Relaxed structures from a DFT study of a free-standing (111) film of 5 cation layers cut from polar orthorhombic (Pca21) ZrO2; polar axis c, with 3 H2O taken up on each face and 1 × (H⁺ taken off on the positive face and H⁺ added on the negative face) per 46 Å² cell

They can include metastable forms, forms that only their symmetry keeps from distorting, and reference structures, such as a clean host or a free molecule. Many lattices were held, and may come from another functional. Learned potentials proposed many of the starting structures, and made any amorphous part.

A film (12 H, 46 O and 20 Zr atoms), relaxed in r2SCAN+rVV10:
78
Lattice="7.1749 0 0 3.5716 6.3778 0 0 0 31.1" pbc="T T F"
H 5.279 1.751 6.984
O 5.921 1.877 7.688
H 7.455 2.834 7.738
H 8.727 5.588 7.714
H 5.622 3.698 7.917
H 7.272 0.827 8.03
O 8.175 3.27 8.228
O 5.598 4.567 8.366
O 0.72 0.447 8.691
O 8.869 5.742 8.654
O 3.681 2.741 9.024
Zr 3.649 4.839 9.528
Zr 5.267 1.429 9.714
Zr 1.9 1.919 9.688
Zr 7.193 4.608 9.805
O 3.406 0.335 10.181
O 6.723 2.688 10.306
O 9.167 3.834 10.551
O 6.282 0.018 10.9
O 5.027 4.904 10.879
O 1.603 1.441 11.68
O 4.457 2.164 11.651
O 7.289 4.717 12
Zr 3.47 0.464 12.449
Zr 5.414 3.715 12.584
Zr 7.189 0.226 12.726
Zr 8.865 3.393 12.688
O 3.34 4.532 12.943
O 6.977 2.308 13.265
O 5.487 5.799 13.459
O 5.149 0.238 13.57
O 2.795 2.007 13.863
O 8.182 4.101 14.604
O 5.171 3.447 14.659
O 7.25 0.294 14.988
Zr 7.04 2.464 15.41
Zr 8.954 5.75 15.525
Zr 5.24 5.396 15.604
Zr 3.577 2.27 15.719
O 3.365 0.14 15.782
O 3.365 4.323 16.253
O 5.451 1.447 16.388
O 1.558 2.194 16.516
O 6.433 4.039 16.773
O 8.765 5.505 17.645
O 4.613 6.082 17.575
O 3.642 2.302 17.97
Zr 3.435 4.492 18.402
Zr 1.766 1.38 18.477
Zr 5.234 1.046 18.593
Zr 7.156 4.28 18.636
O 6.934 2.143 18.694
O 6.909 6.327 19.169
O 8.992 3.466 19.313
O 5.166 4.136 19.446
O 10.03 6.072 19.799
O 1.589 1.163 20.593
O 4.577 1.703 20.573
O 7.238 4.356 20.929
Zr 3.358 0.092 21.274
Zr 5.339 3.429 21.429
Zr 8.753 3.046 21.551
O 3.318 4.08 21.604
Zr 10.672 6.352 21.692
O 6.895 2.024 22.143
O 5.342 5.494 22.177
O 8.648 6.228 22.457
O 2.771 1.592 22.85
H 8.516 5.386 23.003
H 3.955 2.372 23.466
O 8.542 3.936 23.52
H 2.255 1.204 23.563
O 4.842 2.854 23.603
H 5.498 2.144 23.704
H 7.783 3.666 24.044
H 4.307 5.086 24.003
O 3.515 5.642 24.023
H 9.953 4.996 24.116

A film (12 H, 46 O and 20 Zr atoms), relaxed in r2SCAN+rVV10:
78
Lattice="7.1749 0 0 3.5716 6.3778 0 0 0 30.7" pbc="T T F"
H 5.493 2.572 6.993
O 5.824 1.716 7.295
H 8.787 5.815 7.298
H 7.407 2.798 7.397
H 5.615 5.397 7.357
H 7.29 0.87 7.614
O 8.157 3.229 7.842
O 5.61 4.595 7.892
O 0.768 0.436 8.212
O 8.888 5.724 8.253
O 3.691 2.764 8.643
Zr 3.64 4.841 9.122
Zr 5.255 1.405 9.291
Zr 1.919 1.917 9.28
Zr 7.198 4.581 9.401
O 3.402 0.321 9.755
O 6.689 2.701 9.916
O 9.161 3.835 10.145
O 5.05 4.868 10.443
O 6.326 0.014 10.477
O 1.605 1.437 11.268
O 4.443 2.148 11.256
O 7.299 4.717 11.595
Zr 3.469 0.457 12.045
Zr 5.418 3.699 12.16
Zr 7.194 0.224 12.32
Zr 8.87 3.389 12.283
O 3.346 4.526 12.521
O 6.981 2.303 12.856
O 5.483 5.79 13.043
O 5.154 0.229 13.159
O 2.786 1.997 13.46
O 5.17 3.44 14.245
O 8.186 4.096 14.197
O 7.252 0.289 14.582
Zr 7.041 2.459 15
Zr 8.955 5.746 15.119
Zr 5.241 5.387 15.193
Zr 3.579 2.266 15.309
O 3.366 0.134 15.37
O 3.366 4.318 15.843
O 5.451 1.442 15.979
O 1.557 2.191 16.109
O 6.433 4.034 16.363
O 8.765 5.501 17.236
O 4.614 6.077 17.165
O 3.642 2.298 17.56
Zr 3.436 4.488 17.993
Zr 1.765 1.376 18.067
Zr 5.234 1.043 18.185
Zr 7.157 4.277 18.226
O 6.933 2.139 18.285
O 6.909 6.324 18.759
O 8.992 3.463 18.903
O 5.165 4.133 19.037
O 10.03 6.069 19.391
O 1.588 1.16 20.184
O 4.576 1.7 20.164
O 7.238 4.354 20.519
Zr 3.357 0.09 20.864
Zr 5.338 3.427 21.019
Zr 8.751 3.043 21.142
O 3.317 4.078 21.195
Zr 10.671 6.349 21.285
O 6.894 2.021 21.733
O 5.341 5.491 21.769
O 8.647 6.226 22.048
O 2.769 1.59 22.441
H 8.514 5.384 22.594
H 3.953 2.369 23.055
O 8.54 3.934 23.111
H 2.255 1.201 23.155
O 4.84 2.85 23.192
H 5.496 2.14 23.293
H 7.782 3.664 23.636
H 4.305 5.081 23.598
O 3.513 5.638 23.619
H 9.951 4.991 23.707

A film (12 H, 46 O and 20 Zr atoms), relaxed in r2SCAN+rVV10:
78
Lattice="7.1749 0 0 3.5716 6.3778 0 0 0 31.3" pbc="T T F"
H 3.377 5.201 6.994
H 2.315 3.45 7.506
O 3.576 4.414 7.513
H 7.876 3.348 7.585
H 5.615 4.182 7.662
O 8.707 2.888 7.821
O 6.423 4.588 8.013
H 5.238 6.098 8.168
O 1.036 0.156 8.777
O 8.79 5.855 8.985
O 3.708 2.54 9.283
Zr 3.449 4.779 9.575
Zr 1.858 1.776 9.811
O 6.941 2.485 9.839
Zr 5.256 1.303 9.938
Zr 7.196 4.643 9.901
O 3.344 0.273 10.538
O 9.064 3.787 10.625
O 5.151 4.512 10.716
O 6.565 0.016 11.045
O 1.611 1.502 11.877
O 4.708 1.997 11.869
O 7.239 4.634 12.189
Zr 3.458 0.449 12.663
Zr 5.372 3.734 12.704
Zr 8.844 3.403 12.837
Zr 7.174 0.265 12.921
O 3.379 4.486 12.951
O 6.974 2.308 13.475
O 5.435 5.81 13.591
O 5.172 0.122 13.728
O 2.857 2.024 14.014
O 5.167 3.476 14.841
O 8.243 4.066 14.799
O 7.238 0.278 15.202
Zr 7.034 2.473 15.595
Zr 8.946 5.74 15.724
Zr 5.231 5.394 15.789
O 3.364 0.133 15.912
Zr 3.574 2.283 15.893
O 3.363 4.319 16.458
O 5.432 1.457 16.565
O 1.561 2.168 16.693
O 6.456 4.051 16.954
O 8.763 5.517 17.843
O 4.631 6.068 17.77
O 3.636 2.301 18.164
Zr 3.435 4.494 18.6
Zr 1.763 1.381 18.662
Zr 5.229 1.056 18.786
Zr 7.154 4.286 18.827
O 6.934 2.144 18.868
O 6.908 6.33 19.364
O 8.986 3.471 19.502
O 5.168 4.128 19.636
O 10.034 6.079 19.992
O 1.587 1.169 20.784
O 4.58 1.705 20.768
O 7.235 4.36 21.123
Zr 3.355 0.097 21.466
Zr 5.338 3.434 21.624
Zr 8.75 3.05 21.742
O 3.316 4.083 21.793
Zr 10.67 6.357 21.887
O 6.894 2.029 22.337
O 5.339 5.499 22.369
O 8.645 6.232 22.65
O 2.769 1.597 23.042
H 8.513 5.39 23.195
H 3.951 2.376 23.658
O 8.542 3.939 23.712
H 2.253 1.209 23.756
O 4.838 2.857 23.797
H 5.493 2.148 23.899
H 7.785 3.668 24.238
H 4.304 5.088 24.197
O 3.512 5.643 24.216
H 9.95 4.996 24.306

A film (12 H, 46 O and 20 Zr atoms), relaxed in r2SCAN+rVV10:
78
Lattice="7.1749 0 0 3.5716 6.3778 0 0 0 30.7" pbc="T T F"
H 5.487 2.562 6.992
O 5.825 1.711 7.297
H 8.791 5.811 7.299
H 7.4 2.788 7.406
H 5.617 5.393 7.359
H 7.292 0.864 7.616
O 8.152 3.22 7.848
O 5.61 4.591 7.896
O 0.768 0.432 8.217
O 8.891 5.717 8.254
O 3.693 2.76 8.643
Zr 3.642 4.836 9.124
Zr 5.256 1.399 9.294
Zr 1.924 1.911 9.282
Zr 7.199 4.575 9.403
O 3.404 0.316 9.754
O 6.68 2.701 9.927
O 9.162 3.828 10.146
O 5.049 4.869 10.448
O 6.324 0.009 10.479
O 1.606 1.43 11.268
O 4.437 2.144 11.256
O 7.302 4.713 11.596
Zr 3.471 0.45 12.048
Zr 5.421 3.691 12.158
Zr 7.198 0.216 12.321
Zr 8.872 3.381 12.284
O 3.347 4.519 12.523
O 6.983 2.296 12.856
O 5.486 5.781 13.044
O 5.156 0.225 13.16
O 2.786 1.989 13.461
O 5.173 3.431 14.244
O 8.188 4.089 14.196
O 7.255 0.281 14.58
Zr 7.044 2.451 14.999
Zr 8.959 5.738 15.119
Zr 5.244 5.378 15.192
Zr 3.582 2.257 15.308
O 3.369 0.126 15.369
O 3.37 4.309 15.842
O 5.455 1.433 15.979
O 1.561 2.184 16.108
O 6.436 4.025 16.362
O 8.769 5.493 17.235
O 4.617 6.069 17.163
O 3.646 2.29 17.559
Zr 3.44 4.48 17.992
Zr 1.769 1.368 18.065
Zr 5.238 1.034 18.184
Zr 7.161 4.268 18.225
O 6.938 2.131 18.283
O 6.913 6.315 18.757
O 8.996 3.454 18.902
O 5.17 4.124 19.034
O 10.034 6.06 19.389
O 1.592 1.151 20.181
O 4.58 1.692 20.162
O 7.242 4.345 20.516
Zr 3.361 0.08 20.862
Zr 5.343 3.418 21.017
Zr 8.756 3.034 21.139
O 3.321 4.069 21.194
Zr 10.676 6.34 21.282
O 6.898 2.012 21.729
O 5.346 5.483 21.766
O 8.651 6.216 22.045
O 2.774 1.581 22.438
H 8.519 5.374 22.591
H 3.957 2.361 23.053
O 8.544 3.924 23.108
H 2.259 1.194 23.153
O 4.845 2.841 23.19
H 5.499 2.131 23.292
H 7.783 3.654 23.629
H 4.312 5.076 23.594
O 3.52 5.633 23.616
H 9.958 4.987 23.708

A film (12 H, 46 O and 20 Zr atoms), relaxed in r2SCAN+rVV10:
78
Lattice="7.1749 0 0 3.5716 6.3778 0 0 0 30.8" pbc="T T F"
H 5.493 2.563 6.989
O 5.825 1.707 7.291
H 8.788 5.806 7.295
H 7.407 2.788 7.395
H 5.615 5.389 7.354
H 7.29 0.861 7.612
O 8.157 3.22 7.84
O 5.61 4.586 7.889
O 0.768 0.427 8.21
O 8.889 5.715 8.25
O 3.692 2.755 8.64
Zr 3.64 4.832 9.119
Zr 5.256 1.396 9.288
Zr 1.92 1.908 9.278
Zr 7.199 4.572 9.397
O 3.403 0.313 9.752
O 6.689 2.693 9.915
O 9.162 3.826 10.143
O 5.05 4.86 10.44
O 6.325 0.006 10.475
O 1.605 1.428 11.265
O 4.443 2.139 11.252
O 7.3 4.709 11.591
Zr 3.471 0.448 12.042
Zr 5.42 3.69 12.154
Zr 7.194 0.215 12.319
Zr 8.87 3.38 12.281
O 3.346 4.516 12.52
O 6.982 2.294 12.854
O 5.485 5.779 13.039
O 5.153 0.222 13.159
O 2.787 1.988 13.454
O 5.175 3.428 14.241
O 8.18 4.089 14.196
O 7.255 0.281 14.578
Zr 7.04 2.45 15
Zr 8.958 5.734 15.123
Zr 5.244 5.375 15.184
Zr 3.586 2.257 15.299
O 3.364 0.126 15.372
O 3.369 4.309 15.83
O 5.454 1.428 15.977
O 1.563 2.182 16.097
O 6.423 4.025 16.373
O 8.765 5.48 17.233
O 4.606 6.066 17.156
O 3.647 2.299 17.542
Zr 1.777 1.359 18.036
Zr 3.448 4.479 17.983
Zr 5.233 1.037 18.187
Zr 7.14 4.269 18.244
O 6.943 2.126 18.276
O 6.918 6.32 18.742
O 9.005 3.434 18.918
O 5.153 4.15 19.062
O 9.99 6.054 19.39
O 1.603 1.094 20.151
O 4.519 1.724 20.151
O 7.289 4.406 20.544
Zr 3.364 0.102 20.867
Zr 8.752 2.992 21.053
Zr 5.341 3.407 21.111
O 3.216 4.155 21.333
Zr 3.539 6.313 21.256
O 6.878 2.024 21.5
O 5.339 5.475 21.737
O 8.665 6.299 22.243
O 2.694 1.587 22.39
H 5.092 0.731 22.782
H 3.393 2.069 22.873
H 8.331 4.796 23.094
O 5.111 2.945 23.17
O 8.176 3.823 23.174
H 1.33 0.771 23.447
H 7.228 3.688 23.357
O 0.418 0.435 23.596
H 4.594 3.593 23.664
H 7.08 1.227 23.811
